Relaxed surfaces of Ir2SbSn2 (P63/mmc)

Miller indices refer to the conventional cell with roughly a = 4.3 Å, c = 13.0 Å. A slab's termination, or an adsorbate's site, needn't be the most stable one. Unless it was free, the lattice is the bulk crystal's, which may come from another functional.

A (0001) slab (4 Ir, 2 Sb and 4 Sn atoms), relaxed in r2SCAN:
10
Lattice="4.2602 0 0 -2.1301 3.6894 0 0 0 25.7115" pbc="T T F"
Sn 0 2.46 7.229
Ir 2.13 1.23 8.181
Sb 0 0 9.558
Ir 2.13 1.23 10.923
Sn 0 2.46 11.962
Sn 2.13 1.23 13.749
Ir 0 2.46 14.788
Sb 0 0 16.153
Ir 0 2.46 17.531
Sn 2.13 1.23 18.482

A (10-10) slab (12 Ir, 6 Sb and 12 Sn atoms), relaxed in r2SCAN:
30
Lattice="4.2602 0 0 0 13.1698 0 0 0 25.3883" pbc="T T F"
Sb 0 3.292 7.431
Sn 2.13 7.41 8.355
Sn 2.13 12.344 8.355
Ir 2.13 1.927 8.549
Ir 2.13 4.658 8.549
Ir 0 8.516 9.641
Ir 0 11.239 9.641
Sn 0 0.841 9.656
Sn 0 5.744 9.656
Sb 2.13 9.877 10.784
Sb 2.13 3.292 10.87
Ir 0 1.917 12.119
Ir 0 4.668 12.119
Sn 0 7.484 12.075
Sn 0 12.271 12.075
Sn 2.13 0.899 13.313
Sn 2.13 5.686 13.313
Ir 2.13 8.502 13.269
Ir 2.13 11.252 13.269
Sb 0 9.877 14.518
Sb 0 3.292 14.605
Ir 2.13 1.931 15.748
Ir 2.13 4.654 15.748
Sn 2.13 7.426 15.732
Sn 2.13 12.329 15.732
Ir 0 8.512 16.84
Ir 0 11.243 16.84
Sn 0 0.825 17.034
Sn 0 5.759 17.034
Sb 2.13 9.877 17.958

A (20-21) slab (24 Ir, 12 Sb and 24 Sn atoms), relaxed in r2SCAN:
60
Lattice="4.2602 0 0 2.1301 26.5967 0 0 0 28.0216" pbc="T T F"
Sb 4.26 3.142 7.544
Ir 2.13 1.699 8.558
Ir 2.13 4.394 8.79
Sn 2.13 7.157 8.95
Sn 4.26 0.31 9.244
Sb 4.26 16.26 9.238
Sn 2.13 12.06 9.576
Sn 4.26 5.34 9.994
Ir 2.13 14.765 10.159
Ir 4.26 8.099 10.344
Ir 2.13 17.473 10.538
Ir 4.26 10.79 10.71
Sn 2.13 20.225 10.77
Sb 2.13 2.699 10.936
Sn 4.26 13.526 11.104
Sn 2.13 24.915 11.354
Sb 2.13 9.3 11.671
Sn 4.26 18.373 11.791
Ir 4.26 1.228 11.925
Ir 4.26 21.13 12.184
Ir 4.26 3.967 12.29
Sn 4.26 6.756 12.62
Sb 2.13 15.778 12.644
Ir 4.26 23.831 12.577
Sn 4.26 26.557 12.88
Sn 4.26 11.472 13.268
Sb 2.13 22.317 13.514
Sn 2.13 4.82 13.601
Ir 4.26 14.243 13.697
Ir 2.13 7.595 13.943
Ir 4.26 16.954 14.078
Ir 2.13 10.306 14.325
Sn 4.26 19.73 14.421
Sb 4.26 2.232 14.508
Sn 2.13 13.077 14.753
Sn 4.26 24.589 15.141
Ir 2.13 0.719 15.444
Sb 4.26 8.772 15.378
Sn 2.13 17.794 15.401
Ir 2.13 20.583 15.731
Ir 2.13 3.42 15.837
Ir 2.13 23.322 16.097
Sn 2.13 6.176 16.231
Sb 4.26 15.25 16.351
Sn 2.13 26.231 16.667
Sn 2.13 11.024 16.917
Sb 4.26 21.85 17.086
Sn 4.26 4.324 17.251
Ir 2.13 13.759 17.312
Ir 4.26 7.077 17.483
Ir 2.13 16.451 17.678
Ir 4.26 9.784 17.862
Sn 2.13 19.21 18.027
Sn 4.26 12.49 18.445
Sb 2.13 8.289 18.784
Sn 2.13 24.239 18.778
Sn 4.26 17.393 19.072
Ir 4.26 20.155 19.232
Ir 4.26 22.85 19.463
Sb 2.13 21.408 20.477

A (10-11) slab (12 Ir, 6 Sb and 12 Sn atoms), relaxed in r2SCAN:
30
Lattice="4.2602 0 0 2.1301 13.6768 0 0 0 26.7543" pbc="T T F"
Sb 4.26 3.015 7.501
Ir 2.13 1.45 8.312
Sn 2.13 13.655 8.817
Ir 2.13 4.089 8.906
Sn 2.13 6.798 9.489
Sn 4.26 4.842 10.232
Sn 2.13 11.392 10.649
Sb 2.13 2.104 10.805
Ir 4.26 7.534 10.978
Ir 4.26 0.508 11.589
Ir 4.26 10.152 11.723
Ir 4.26 3.163 12.318
Sn 4.26 12.81 12.384
Sb 2.13 8.541 12.469
Sn 4.26 5.865 13.019
Sn 2.13 3.831 13.735
Sb 4.26 1.155 14.286
Ir 2.13 6.533 14.436
Sn 4.26 10.562 14.371
Ir 4.26 13.22 15.031
Ir 2.13 9.188 15.166
Ir 2.13 2.162 15.776
Sb 4.26 7.592 15.949
Sn 2.13 11.981 16.105
Sn 2.13 4.854 16.522
Sn 4.26 2.898 17.266
Ir 4.26 5.606 17.848
Sn 2.13 9.717 17.938
Ir 4.26 8.246 18.442
Sb 2.13 6.681 19.253
